Relaxed point defects in AgTaS3 (Cmcm)

Each is one defect in a periodic cell, named by the atoms that it adds and removes. Nearby atoms may have rearranged, and its site needn't be the most stable one. Unless it was free, the lattice is the bulk crystal's, which may come from another functional.

One S vacancy (Ag10S29Ta10, charge +2), loosely relaxed in r2SCAN:
49
Lattice="6.7733 0 -7.7816 1.6933 7.0683 7.7816 1.6933 -7.0683 7.7816" pbc="T T T"
Ag 6.724 0.061 -3.929
Ta 6.776 -3.732 -1.922
S 6.777 1.464 -1.918
S 5.098 -2.455 -0.508
Ag 3.306 -0.073 -0.026
Ag 6.793 0.071 0.104
S 6.763 -4.644 0.548
S 5.177 2.578 0.577
S 8.369 2.582 0.568
Ta 8.472 -3.36 1.859
S 5.115 5.581 1.938
S 8.418 5.581 1.947
Ta 5.08 -3.358 1.962
S 3.39 -1.467 1.971
S 6.827 -1.492 1.995
Ta 3.388 3.72 1.971
Ta 6.774 3.715 2.083
S 3.409 -4.628 3.367
S 6.876 -4.493 3.372
S 5.043 2.429 3.395
S 8.481 2.426 3.39
S 1.602 2.574 3.363
Ag 3.495 -0.062 3.959
Ag 6.752 -0.07 3.955
S 1.684 -2.455 4.451
S 5.09 -2.464 4.455
S 3.384 4.607 4.463
S 6.766 4.615 4.505
S 5.07 -5.655 5.844
Ta 3.37 -3.725 5.842
S 1.707 -5.626 5.86
Ta 6.671 -3.79 5.861
S 8.471 -2.193 5.859
S 3.408 1.415 5.879
S 6.768 1.443 5.86
Ta 1.803 3.276 5.861
Ta 5.104 3.346 5.877
S 1.708 -2.46 7.219
S 5.086 -2.462 7.261
S 3.382 4.607 7.268
Ag 6.768 -0.036 7.791
Ag 1.764 7.011 7.776
Ag 3.552 0.015 7.874
S 3.43 -4.643 8.326
S 5.061 2.442 8.352
S 3.354 -1.49 9.783
Ta 3.392 3.713 9.764
Ag 6.629 0.005 11.64
Ag 3.378 -0.06 11.73

One Ag vacancy (Ag9S30Ta10, charge -1), relaxed in r2SCAN:
49
Lattice="6.7733 0 -7.7816 1.6933 7.0683 7.7816 1.6933 -7.0683 7.7816" pbc="T T T"
Ag 3.39 -0.001 -3.891
Ag 6.756 -0.025 -3.941
S 6.773 1.451 -1.974
Ta 6.802 -3.735 -1.944
S 5.083 -2.446 -0.554
S 6.776 4.618 -0.571
Ag 3.426 0.014 0.003
Ag 6.772 -0.004 -0.02
S 5.075 2.446 0.545
S 8.461 2.445 0.534
S 6.769 -4.619 0.563
Ta 5.078 -3.354 1.939
Ta 8.468 -3.364 1.941
S 3.383 -1.456 1.935
S 6.773 -1.457 1.941
Ta 3.386 3.716 1.941
Ta 6.802 3.731 1.937
S 5.083 5.607 1.944
S 8.462 5.594 1.872
S 3.375 -4.601 3.338
S 6.773 -4.619 3.342
S 8.478 2.432 3.337
S 1.702 2.451 3.345
S 5.091 2.456 3.336
Ag 3.376 0 3.886
Ag 6.787 -0.001 3.893
S 5.069 -2.453 4.439
S 1.683 -2.431 4.438
S 8.459 -2.449 4.43
S 3.388 4.621 4.433
S 6.785 4.602 4.436
S 5.078 -5.606 5.833
Ta 3.359 -3.728 5.838
Ta 6.772 -3.713 5.834
S 3.388 1.458 5.835
S 6.777 1.457 5.842
Ta 1.692 3.364 5.833
Ta 5.081 3.355 5.836
S 1.698 -5.591 5.904
S 1.698 -2.444 7.241
S 5.084 -2.443 7.23
S 3.391 4.62 7.211
Ag 3.388 0.006 7.796
Ag 6.765 0.003 7.788
S 3.383 -4.616 8.346
S 5.076 2.448 8.329
S 3.385 -1.449 9.75
Ta 3.358 3.736 9.718
Ag 3.378 0.026 11.718

One Ta vacancy (Ag10S30Ta9, charge -5), loosely relaxed in r2SCAN:
49
Lattice="6.7733 0 -7.7816 1.6933 7.0683 7.7816 1.6933 -7.0683 7.7816" pbc="T T T"
Ag 6.757 0.503 -4.417
Ag 3.642 0.096 -4.028
Ta 6.792 -3.745 -1.965
S 3.387 1.402 -1.946
S 6.768 1.422 -1.946
S 5.101 -2.486 -0.56
S 6.787 4.589 -0.48
Ag 6.498 -0.004 -0.003
Ag 3.119 0.105 0.144
Ag 8.485 -6.57 0.515
S 6.628 -4.76 0.47
S 5.079 2.447 0.567
S 8.455 2.428 0.551
Ta 5.198 -3.372 1.936
S 3.365 -1.52 1.94
S 6.686 -1.433 1.909
S 5.102 5.547 1.947
S 8.466 5.557 1.944
Ta 3.271 3.697 1.951
Ta 6.775 3.694 1.969
S 3.388 -4.618 3.319
S 8.48 2.43 3.336
S 5.084 2.461 3.347
S 6.703 -4.666 3.391
S 1.845 2.306 3.416
Ag 3.182 0.015 3.848
Ag 6.449 0.036 3.77
S 1.681 -2.477 4.366
S 5.09 -2.474 4.441
S 3.37 4.582 4.448
S 6.779 4.621 4.454
S 8.471 -2.512 4.553
S 1.704 -5.645 5.831
Ta 3.362 -3.735 5.815
S 6.738 1.405 5.754
Ta 5.081 3.324 5.834
Ta 6.8 -3.737 5.852
S 3.43 1.406 5.917
Ta 1.676 3.323 5.851
S 1.691 -2.508 7.114
S 5.074 -2.474 7.227
S 3.383 4.622 7.215
Ag 6.988 0.019 7.828
Ag 3.723 0.041 7.906
S 3.453 -4.661 8.276
S 5.079 2.463 8.321
Ta 3.385 3.696 9.7
S 3.473 -1.436 9.76
Ag 3.683 0.003 11.663

One Ta vacancy (Ag10S30Ta9, charge -3), loosely relaxed in r2SCAN:
49
Lattice="6.7733 0 -7.7816 1.6933 7.0683 7.7816 1.6933 -7.0683 7.7816" pbc="T T T"
Ag 6.779 0.528 -4.435
Ta 6.765 -3.773 -1.96
S 3.388 1.376 -1.947
S 6.784 1.396 -1.938
S 5.103 -2.463 -0.552
S 6.789 4.619 -0.596
Ag 6.52 -0.005 0.013
Ag 3.205 0.09 0.132
Ag 8.461 -6.547 0.535
S 6.624 -4.751 0.484
S 8.448 2.443 0.561
S 5.081 2.456 0.567
Ta 5.182 -3.344 1.94
S 6.69 -1.436 1.919
Ta 3.286 3.726 1.948
S 5.116 5.568 1.92
S 8.468 5.557 1.945
S 3.35 -1.5 1.969
Ta 6.77 3.721 1.953
S 3.382 -4.61 3.318
S 8.488 2.446 3.327
S 5.086 2.486 3.344
S 6.696 -4.691 3.401
S 1.849 2.315 3.4
Ag 5.265 -6.979 3.755
Ag 6.486 0.047 3.767
Ag 3.33 0.067 3.843
S 5.1 -2.485 4.446
S 3.366 4.607 4.441
S 8.473 -2.648 4.465
S 1.678 -2.442 4.496
S 6.781 4.622 4.46
Ta 3.376 -3.779 5.82
Ta 6.788 -3.777 5.847
S 6.72 1.417 5.754
Ta 1.7 3.296 5.847
Ta 5.08 3.356 5.833
S 3.445 1.42 5.915
S 1.692 -2.657 7.207
S 5.063 -2.482 7.222
S 3.379 4.621 7.21
Ag 6.846 0.062 7.825
Ag 3.696 0.056 7.907
S 3.46 -4.688 8.265
S 5.077 2.488 8.323
S 3.469 -1.436 9.747
Ta 3.391 3.723 9.715
Ag 3.641 -0.005 11.653
S 3.379 1.396 13.604

One Ta vacancy (Ag10S30Ta9, charge -2, atomic moments summing to 0.8 μB), relaxed in r2SCAN:
49
Lattice="6.7733 0 -7.7816 1.6933 7.0683 7.7816 1.6933 -7.0683 7.7816" pbc="T T T"
Ag 6.771 0.529 -4.432
Ta 6.778 -3.76 -1.959
S 3.39 1.398 -1.948
S 6.778 1.409 -1.931
S 5.106 -2.465 -0.552
S 6.787 4.632 -0.596
Ag 6.53 -0.014 0.012
Ag 3.245 0.076 0.112
Ag 8.469 -6.546 0.532
S 6.619 -4.774 0.483
S 8.447 2.446 0.561
S 5.09 2.464 0.57
Ta 5.181 -3.331 1.943
S 6.692 -1.446 1.927
Ta 3.286 3.738 1.943
S 5.118 5.564 1.927
S 8.469 5.557 1.946
S 3.348 -1.504 1.962
Ta 6.775 3.72 1.955
S 3.374 -4.602 3.316
S 8.49 2.449 3.327
S 5.09 2.464 3.347
S 6.653 -4.731 3.399
S 1.855 2.289 3.402
Ag 5.225 -6.991 3.773
Ag 6.487 0.059 3.768
Ag 3.329 0.054 3.854
S 5.102 -2.475 4.445
S 3.363 4.604 4.44
S 8.468 -2.636 4.458
S 1.682 -2.428 4.498
S 6.781 4.623 4.462
Ta 3.369 -3.764 5.821
Ta 6.797 -3.76 5.847
S 6.732 1.429 5.766
Ta 1.688 3.31 5.847
Ta 5.081 3.359 5.833
S 3.433 1.432 5.903
S 1.696 -2.645 7.214
S 5.06 -2.475 7.222
S 3.38 4.622 7.207
Ag 6.842 0.05 7.815
Ag 3.692 0.067 7.905
S 3.504 -4.73 8.266
S 5.073 2.466 8.32
S 3.468 -1.446 9.74
Ta 3.387 3.722 9.714
Ag 3.629 -0.013 11.655
S 3.385 1.409 13.598

One interstitial Ag atom (Ag11S30Ta10, charge +1), relaxed in r2SCAN:
51
Lattice="6.7733 0 -7.7816 1.6933 7.0683 7.7816 1.6933 -7.0683 7.7816" pbc="T T T"
Ag 6.734 -0.058 -3.907
Ta 6.772 -3.784 -1.96
S 6.77 1.402 -1.967
Ag 3.332 -0.667 -0.845
S 6.783 4.566 -0.56
S 5.122 -2.529 -0.536
Ag 6.867 -0.058 -0.02
S 6.78 -4.688 0.538
S 5.107 2.424 0.52
S 8.444 2.378 0.533
Ag 3.375 0.802 1.592
Ta 5.096 -3.431 1.936
Ta 8.469 -3.392 1.932
S 3.382 -1.585 1.944
S 6.767 -1.512 1.931
Ta 3.388 3.714 1.928
Ta 6.773 3.669 1.941
S 8.471 5.549 1.936
S 5.092 5.569 1.932
S 3.383 -4.678 3.325
S 6.798 -4.666 3.329
S 1.69 2.404 3.318
S 5.089 2.407 3.333
S 8.46 2.378 3.329
Ag 6.834 -0.037 3.859
Ag 3.433 -0.379 4.203
S 1.663 -2.525 4.415
S 5.096 -2.52 4.412
S 8.469 -2.499 4.424
S 3.379 4.568 4.433
S 6.769 4.558 4.433
S 5.086 -5.612 5.799
Ta 3.382 -3.765 5.81
Ta 6.784 -3.758 5.82
S 3.386 1.411 5.831
S 6.772 1.4 5.821
Ta 1.683 3.287 5.81
Ta 5.082 3.283 5.827
S 1.697 -2.498 7.211
S 5.085 -2.486 7.207
S 3.348 4.519 7.245
Ag 6.778 -0.055 7.761
Ag 10.083 -0.052 7.775
Ag 3.382 -0.009 7.808
S 3.353 -4.638 8.289
S 5.082 2.389 8.319
S 3.378 -1.497 9.719
Ta 3.371 3.632 9.719
Ag 6.777 -0.001 11.619
Ag 3.384 -0.065 11.679
S 3.393 1.404 13.605

One interstitial Ta atom (Ag10S30Ta11, charge +5), relaxed in r2SCAN:
51
Lattice="6.7733 0 -7.7816 1.6933 7.0683 7.7816 1.6933 -7.0683 7.7816" pbc="T T T"
S 6.729 -1.243 -5.812
Ag 6.764 0.011 -3.775
Ta 6.784 -3.729 -1.961
S 3.388 1.372 -1.976
S 6.824 1.474 -1.873
S 5.119 -2.463 -0.528
S 6.738 4.614 -0.536
Ag 4.432 -0.012 -0.184
Ag 7.223 -0.005 0.067
S 6.75 -4.665 0.535
S 5.079 2.418 0.543
S 8.498 2.576 0.55
Ta 1.691 -0.306 0.786
Ta 6.714 3.68 1.945
S 5.049 5.567 1.927
Ta 5.15 -3.421 1.956
Ta 8.453 -3.432 1.963
S 6.786 -1.512 1.969
S 3.423 -1.247 1.986
Ta 3.389 3.657 1.957
S 3.39 -4.638 3.329
S 5.094 2.424 3.345
S 8.468 2.469 3.337
S 6.784 -4.698 3.354
S 1.698 2.425 3.366
Ag 6.79 -0.059 3.932
Ag 3.409 0.068 4.005
S 5.06 -2.497 4.43
S 8.434 -2.497 4.423
S 1.708 -2.419 4.439
S 3.383 4.585 4.436
S 6.794 4.64 4.419
Ta 3.381 -3.8 5.818
Ta 6.748 -3.752 5.825
S 6.735 1.47 5.826
Ta 1.656 3.374 5.817
Ta 5.129 3.378 5.801
S 3.396 1.548 5.919
S 1.728 -2.555 7.246
S 5.033 -2.554 7.239
S 3.397 4.862 7.235
Ag 9.136 -0.008 7.526
Ag 3.397 -0.038 7.776
Ag 6.338 -0.003 7.775
S 3.368 -4.861 8.308
S 5.041 2.567 8.322
S 3.376 -1.554 9.695
Ta 3.391 3.692 9.809
Ag 3.333 -0.024 11.572
Ag 6.737 -0.011 11.603
S 3.36 1.403 13.532

One interstitial Ta atom (Ag10S30Ta11, charge +4, atomic moments summing to 0.7 μB), loosely relaxed in r2SCAN:
51
Lattice="6.7733 0 -7.7816 1.6933 7.0683 7.7816 1.6933 -7.0683 7.7816" pbc="T T T"
S 6.734 -1.27 -5.794
Ag 6.787 0.005 -3.765
Ta 6.781 -3.728 -1.962
S 3.384 1.384 -1.97
S 6.812 1.477 -1.872
S 5.119 -2.46 -0.526
S 6.739 4.616 -0.536
Ag 4.413 -0.013 -0.179
Ag 7.21 0 0.069
S 6.748 -4.667 0.536
S 5.085 2.421 0.548
S 8.491 2.556 0.552
Ta 1.666 -0.304 0.732
Ta 6.725 3.691 1.946
S 5.053 5.573 1.928
Ta 5.134 -3.408 1.954
Ta 8.45 -3.436 1.964
S 6.79 -1.512 1.966
S 3.409 -1.271 1.992
Ta 3.391 3.655 1.959
S 3.391 -4.633 3.329
S 8.472 2.472 3.335
S 6.775 -4.685 3.353
S 1.703 2.417 3.367
S 5.098 2.436 3.351
Ag 6.776 -0.057 3.929
Ag 3.439 0.037 4.024
S 5.062 -2.486 4.43
S 8.443 -2.498 4.424
S 1.709 -2.432 4.439
S 3.387 4.589 4.432
S 6.793 4.64 4.424
Ta 3.384 -3.789 5.82
Ta 6.756 -3.745 5.827
S 6.737 1.47 5.827
Ta 1.674 3.382 5.825
Ta 5.125 3.388 5.813
S 3.397 1.539 5.917
S 1.723 -2.545 7.247
S 5.044 -2.542 7.24
S 3.381 4.816 7.198
Ag 9.125 -0.023 7.492
Ag 3.396 -0.046 7.774
Ag 6.342 0.001 7.78
S 3.374 -4.813 8.318
S 5.048 2.54 8.327
S 3.378 -1.554 9.702
Ta 3.394 3.694 9.786
Ag 3.331 -0.022 11.581
Ag 6.737 -0.004 11.608
S 3.365 1.416 13.537

S in place of one Ta atom (Ag10S31Ta9, charge +1), loosely relaxed in r2SCAN:
50
Lattice="6.7733 0 -7.7816 1.6933 7.0683 7.7816 1.6933 -7.0683 7.7816" pbc="T T T"
Ag 6.762 0.546 -4.581
Ag 3.577 0.03 -3.97
Ta 6.747 -3.757 -1.952
S 6.767 1.445 -1.968
S 3.335 1.394 -1.899
S 5.076 -2.493 -0.518
Ag 6.458 0.071 0.048
Ag 3.29 -0.021 0.059
Ag 0.152 0.216 0.241
S 6.79 -4.636 0.519
S 5.153 2.498 0.575
S 8.391 2.489 0.569
S 8.437 -3.2 1.338
S 6.721 -1.465 1.898
S 5.142 5.517 1.929
S 8.412 5.503 1.927
Ta 5.058 -3.389 1.979
S 3.359 -1.5 1.986
Ta 3.398 3.645 1.994
Ta 6.782 3.651 2.076
S 6.628 -4.708 3.386
S 3.335 -4.611 3.358
S 1.854 2.313 3.392
S 5.123 2.394 3.419
S 8.504 2.398 3.384
Ag 6.533 0.051 3.791
Ag 3.298 0.056 3.854
S 5.081 -2.469 4.447
S 3.404 4.576 4.444
S 6.781 4.602 4.492
S 8.481 -2.486 4.643
S 1.673 -2.387 4.553
S 1.703 -5.625 5.822
Ta 6.716 -3.821 5.821
Ta 3.393 -3.738 5.826
Ta 1.782 3.228 5.823
S 3.446 1.378 5.937
S 6.781 1.412 5.868
Ta 5.097 3.327 5.877
S 8.487 -2.162 6.68
S 1.689 -2.367 7.062
S 5.101 -2.515 7.25
S 3.385 4.579 7.239
Ag 6.739 0.029 7.866
Ag 3.665 0.041 7.959
S 3.376 -4.638 8.284
S 5.066 2.436 8.351
S 3.46 -1.527 9.75
Ta 3.367 3.697 9.735
Ag 3.689 0.037 11.592

S in place of one Ta atom (Ag10S31Ta9, charge +3), loosely relaxed in r2SCAN:
50
Lattice="6.7733 0 -7.7816 1.6933 7.0683 7.7816 1.6933 -7.0683 7.7816" pbc="T T T"
Ag 6.717 0.494 -4.464
Ag 3.463 -0.039 -3.924
S 6.753 1.453 -1.975
Ta 6.722 -3.775 -1.9
S 3.357 1.385 -1.915
S 5.071 -2.522 -0.493
Ag 6.468 0.043 0.001
Ag 3.245 -0.007 0.087
Ag 8.513 -6.635 0.493
S 6.656 -4.743 0.516
S 8.384 2.444 0.524
S 5.193 2.489 0.563
S 8.47 -2.661 1.736
S 6.773 -1.441 1.913
Ta 3.418 3.599 1.938
S 5.11 5.506 1.92
S 8.451 5.472 1.927
Ta 5.048 -3.47 1.958
S 3.36 -1.56 1.962
Ta 6.795 3.649 2.058
S 3.262 -4.592 3.335
S 6.547 -4.785 3.398
S 1.915 2.159 3.425
S 5.141 2.329 3.39
S 8.534 2.441 3.374
Ag 6.682 0.1 3.763
Ag 3.375 -0.034 3.881
S 5.069 -2.503 4.426
S 3.382 4.535 4.393
S 6.771 4.597 4.496
S 8.469 -2.467 4.631
S 1.665 -2.223 4.838
Ta 6.716 -3.806 5.814
S 6.761 1.403 5.825
Ta 1.761 3.234 5.803
Ta 5.092 3.321 5.839
S 1.694 -5.59 5.882
Ta 3.405 -3.757 5.865
S 3.423 1.377 5.867
S 8.487 -2.16 6.672
S 1.699 -2.303 6.985
S 5.091 -2.51 7.246
S 3.385 4.572 7.183
Ag 6.891 0.036 7.863
Ag 3.696 0.078 7.918
S 3.546 -4.711 8.314
S 5.024 2.335 8.285
Ta 3.349 3.65 9.627
S 3.405 -1.451 9.756
Ag 3.652 0.036 11.692

S in place of one Ta atom (Ag10S31Ta9, charge -1), loosely relaxed in r2SCAN:
50
Lattice="6.7733 0 -7.7816 1.6933 7.0683 7.7816 1.6933 -7.0683 7.7816" pbc="T T T"
Ag 6.763 0.307 -4.189
Ta 6.749 -3.747 -1.974
S 6.765 1.449 -1.942
S 5.08 -2.481 -0.539
S 6.788 4.575 -0.46
Ag 3.35 -0.008 0.034
Ag 6.501 0.053 0.049
S 6.806 -4.635 0.508
S 5.075 2.444 0.571
S 8.471 2.434 0.557
S 8.472 -3.284 1.327
S 6.72 -1.46 1.899
Ta 5.077 -3.372 1.986
S 3.37 -1.491 1.977
Ta 3.397 3.677 1.996
Ta 6.792 3.69 1.982
S 5.1 5.575 1.974
S 8.475 5.583 1.953
S 3.337 -4.616 3.339
S 8.488 2.425 3.343
S 6.658 -4.676 3.371
S 1.799 2.372 3.359
S 5.139 2.43 3.38
Ag 3.215 0.182 3.729
Ag 5.326 -6.944 3.776
Ag 6.734 -0.025 3.861
S 1.685 -2.407 4.523
S 5.071 -2.441 4.45
S 3.391 4.606 4.455
S 6.782 4.623 4.457
S 8.469 -2.447 4.579
S 1.689 -5.622 5.797
Ta 3.427 -3.738 5.81
Ta 6.807 -3.706 5.849
Ta 5.075 3.344 5.843
S 5.052 -5.624 5.871
S 3.425 1.438 5.877
S 6.79 1.427 5.85
Ta 1.678 3.345 5.851
S 1.701 -2.391 7.057
S 5.106 -2.478 7.248
S 3.389 4.61 7.238
Ag 6.808 -0.046 7.784
Ag 10.11 -0.01 7.778
Ag 3.673 0.061 7.883
S 3.365 -4.646 8.272
S 5.091 2.452 8.331
S 3.451 -1.495 9.697
Ta 3.379 3.707 9.72
Ag 3.436 -0.039 11.637

S in place of one Ta atom (Ag10S31Ta9, charge -3), loosely relaxed in r2SCAN:
50
Lattice="6.7733 0 -7.7816 1.6933 7.0683 7.7816 1.6933 -7.0683 7.7816" pbc="T T T"
Ag 6.799 -0.037 -3.809
Ta 6.803 -3.673 -1.974
S 6.774 1.484 -1.888
S 5.106 -2.419 -0.561
S 6.792 4.635 -0.466
Ag 3.18 0.108 0.096
Ag 6.555 0.057 0.071
S 6.646 -4.752 0.486
S 5.082 2.517 0.567
S 8.459 2.477 0.553
S 8.465 -4.584 1.935
Ta 5.153 -3.293 1.938
S 3.364 -1.463 1.941
S 6.691 -1.426 1.947
Ta 3.321 3.774 1.949
S 5.108 5.604 1.946
S 8.469 5.644 1.938
Ta 6.784 3.748 1.969
S 3.39 -4.546 3.319
S 8.48 2.479 3.332
S 6.658 -4.748 3.437
S 1.842 2.318 3.402
S 5.086 2.515 3.352
Ag 5.255 -6.97 3.805
Ag 6.464 0.068 3.815
Ag 3.247 0.062 3.857
S 1.68 -2.43 4.35
S 5.094 -2.412 4.44
S 3.372 4.649 4.448
S 6.782 4.676 4.444
S 8.475 -2.442 4.56
S 1.702 -5.58 5.768
S 5.081 -5.539 5.836
Ta 3.367 -3.658 5.815
S 6.752 1.488 5.781
Ta 5.086 3.394 5.834
Ta 6.798 -3.663 5.853
S 3.424 1.486 5.891
Ta 1.673 3.39 5.858
S 1.691 -2.433 7.104
S 5.074 -2.414 7.229
S 3.388 4.672 7.224
Ag 10.121 -0.074 7.65
Ag 6.928 0.068 7.821
Ag 3.718 0.074 7.863
S 3.497 -4.744 8.23
S 5.085 2.516 8.316
S 3.472 -1.429 9.722
Ta 3.382 3.749 9.698
Ag 3.629 0.069 11.583

S in place of one Ta atom (Ag10S31Ta9, charge -2, atomic moments summing to 0.7 μB), relaxed in r2SCAN:
50
Lattice="6.7733 0 -7.7816 1.6933 7.0683 7.7816 1.6933 -7.0683 7.7816" pbc="T T T"
Ag 6.805 -0.051 -3.808
Ta 6.81 -3.686 -1.974
S 6.77 1.474 -1.89
S 5.119 -2.442 -0.557
S 6.787 4.627 -0.467
Ag 3.195 0.096 0.074
Ag 6.549 0.055 0.071
S 6.698 -4.761 0.514
S 5.076 2.509 0.563
S 8.458 2.463 0.552
S 8.466 -4.237 1.936
Ta 5.138 -3.289 1.943
S 3.352 -1.467 1.936
Ta 3.335 3.777 1.945
S 5.119 5.6 1.95
S 8.468 5.635 1.939
S 6.662 -1.412 1.955
Ta 6.785 3.735 1.97
S 3.396 -4.556 3.322
S 8.481 2.465 3.333
S 6.694 -4.746 3.423
S 1.785 2.305 3.374
S 5.079 2.504 3.352
Ag 5.248 -6.976 3.816
Ag 3.266 0.059 3.847
Ag 6.479 0.063 3.843
S 1.685 -2.44 4.351
S 5.097 -2.422 4.44
S 3.358 4.627 4.444
S 6.782 4.658 4.446
S 8.475 -2.441 4.561
S 1.706 -5.591 5.772
S 5.082 -5.546 5.835
Ta 3.362 -3.664 5.813
S 6.766 1.486 5.81
Ta 5.085 3.385 5.834
Ta 6.804 -3.667 5.854
S 3.41 1.485 5.861
Ta 1.666 3.379 5.857
S 1.692 -2.432 7.103
S 5.07 -2.424 7.229
S 3.387 4.656 7.222
Ag 10.123 -0.076 7.662
Ag 3.699 0.067 7.832
Ag 6.908 0.063 7.826
S 3.465 -4.744 8.243
S 5.09 2.504 8.315
S 3.5 -1.416 9.715
Ta 3.381 3.736 9.697
Ag 3.63 0.06 11.59

Ag in place of one S atom (Ag11S29Ta10, charge +1), relaxed in r2SCAN:
50
Lattice="6.7733 0 -7.7816 1.6933 7.0683 7.7816 1.6933 -7.0683 7.7816" pbc="T T T"
Ag 6.755 -0.007 -3.92
Ta 6.774 -3.712 -1.951
S 6.771 1.44 -1.969
S 6.763 4.592 -0.734
S 5.094 -2.437 -0.546
Ag 0.054 0.014 0.014
Ag 3.401 -0.027 -0.004
Ag 6.824 0.007 0.019
S 6.752 -4.639 0.524
S 5.084 2.43 0.564
S 8.45 2.423 0.568
Ta 5.088 -3.356 1.938
Ta 8.469 -3.407 1.88
S 3.394 -1.469 1.949
Ta 3.377 3.698 1.946
Ta 6.77 3.706 1.941
S 5.074 5.582 1.924
S 8.453 5.587 1.923
S 6.803 -1.473 1.975
S 6.827 -4.575 3.339
S 1.643 2.498 3.345
S 3.416 -4.601 3.353
S 5.067 2.461 3.362
S 8.467 2.457 3.354
Ag 6.599 0.071 3.836
Ag 3.381 -0.023 3.903
Ag 5.109 7.028 3.892
S 1.694 -2.455 4.436
S 5.12 -2.462 4.445
Ag 8.484 -2.015 4.391
S 3.344 4.596 4.45
S 6.765 4.613 4.437
S 1.696 -5.611 5.831
S 5.076 -5.644 5.833
Ta 6.729 -3.783 5.843
Ta 3.382 -3.719 5.838
S 6.772 1.455 5.838
Ta 1.735 3.269 5.847
S 3.408 1.424 5.852
Ta 5.091 3.353 5.854
S 1.698 -2.451 7.223
S 5.059 -2.472 7.246
S 3.389 4.588 7.244
Ag 3.407 -0.015 7.819
Ag 6.744 0.019 7.808
S 3.399 -4.659 8.317
S 5.081 2.444 8.336
Ta 3.385 3.705 9.731
S 3.36 -1.485 9.768
Ag 3.546 0.097 11.596

Ag in place of one S atom (Ag11S29Ta10, charge +3), loosely relaxed in r2SCAN:
50
Lattice="6.7733 0 -7.7816 1.6933 7.0683 7.7816 1.6933 -7.0683 7.7816" pbc="T T T"
Ag 6.742 0.023 -3.913
Ta 6.773 -3.752 -1.924
S 3.385 1.404 -1.919
S 6.773 1.484 -1.947
S 5.106 -2.446 -0.509
Ag 3.407 -0.106 -0.031
Ag 0.111 -0.024 0.026
Ag 6.812 0.074 0.073
S 6.739 -4.676 0.537
S 5.15 2.513 0.601
S 8.388 2.517 0.587
Ta 8.469 -3.421 1.796
S 5.106 5.561 1.947
S 8.415 5.562 1.944
Ta 5.072 -3.356 1.959
S 3.384 -1.476 1.981
S 6.819 -1.494 1.975
Ta 3.393 3.701 1.97
Ta 6.777 3.694 2.072
S 3.432 -4.616 3.383
S 6.88 -4.469 3.371
S 5.028 2.435 3.416
S 8.474 2.418 3.396
S 1.589 2.585 3.362
Ag 6.436 0.175 3.739
Ag 5.065 7.014 3.915
Ag 3.365 -0.087 3.993
Ag 8.466 -1.687 4.164
S 1.673 -2.472 4.443
S 5.077 -2.467 4.466
S 3.391 4.591 4.47
S 6.768 4.597 4.5
S 1.71 -5.639 5.846
Ta 6.637 -3.81 5.879
Ta 3.36 -3.729 5.853
S 3.402 1.411 5.903
S 6.753 1.428 5.854
Ta 1.829 3.253 5.873
Ta 5.11 3.343 5.895
S 8.468 -2.276 6.47
S 1.696 -2.46 7.204
S 5.064 -2.467 7.276
S 3.393 4.597 7.28
Ag 6.696 0.008 7.844
Ag 3.457 0.046 7.919
S 3.434 -4.675 8.318
S 5.072 2.431 8.362
S 3.345 -1.508 9.782
Ta 3.385 3.701 9.762
Ag 3.67 0.22 11.485

Ag in place of one S atom (Ag11S29Ta10, charge +2, atomic moments summing to 0.7 μB), loosely relaxed in r2SCAN:
50
Lattice="6.7733 0 -7.7816 1.6933 7.0683 7.7816 1.6933 -7.0683 7.7816" pbc="T T T"
Ag 6.739 0.004 -3.925
S 6.772 1.46 -1.967
Ta 6.774 -3.732 -1.941
S 3.377 1.402 -1.933
S 6.767 4.722 -1.055
S 5.102 -2.443 -0.532
Ag 3.4 -0.06 -0.005
Ag 0.117 0.016 0.039
Ag 6.827 0.037 0.043
S 6.742 -4.664 0.524
S 5.125 2.474 0.578
S 8.41 2.468 0.574
Ta 8.471 -3.418 1.823
Ta 5.081 -3.363 1.942
S 5.095 5.565 1.928
S 8.432 5.566 1.928
S 3.387 -1.478 1.962
S 6.813 -1.487 1.979
Ta 3.383 3.694 1.952
Ta 6.773 3.697 2.008
S 6.851 -4.532 3.348
S 1.618 2.539 3.349
S 3.42 -4.617 3.362
S 5.053 2.438 3.384
S 8.47 2.437 3.372
Ag 6.551 0.092 3.81
Ag 3.384 -0.053 3.939
Ag 5.088 7.01 3.903
Ag 8.478 -1.937 4.301
S 1.684 -2.466 4.432
S 5.098 -2.474 4.445
S 3.37 4.582 4.451
S 6.765 4.6 4.465
S 1.703 -5.625 5.838
Ta 6.673 -3.809 5.844
Ta 3.369 -3.727 5.839
S 6.764 1.441 5.845
Ta 1.792 3.251 5.847
S 3.411 1.407 5.879
Ta 5.101 3.343 5.87
S 1.699 -2.454 7.206
S 5.06 -2.474 7.252
S 3.389 4.585 7.255
Ag 6.695 0.037 7.844
Ag 3.427 0.001 7.865
S 3.424 -4.674 8.312
S 5.075 2.434 8.344
Ta 3.385 3.695 9.744
S 3.354 -1.499 9.78
Ag 3.593 0.116 11.575
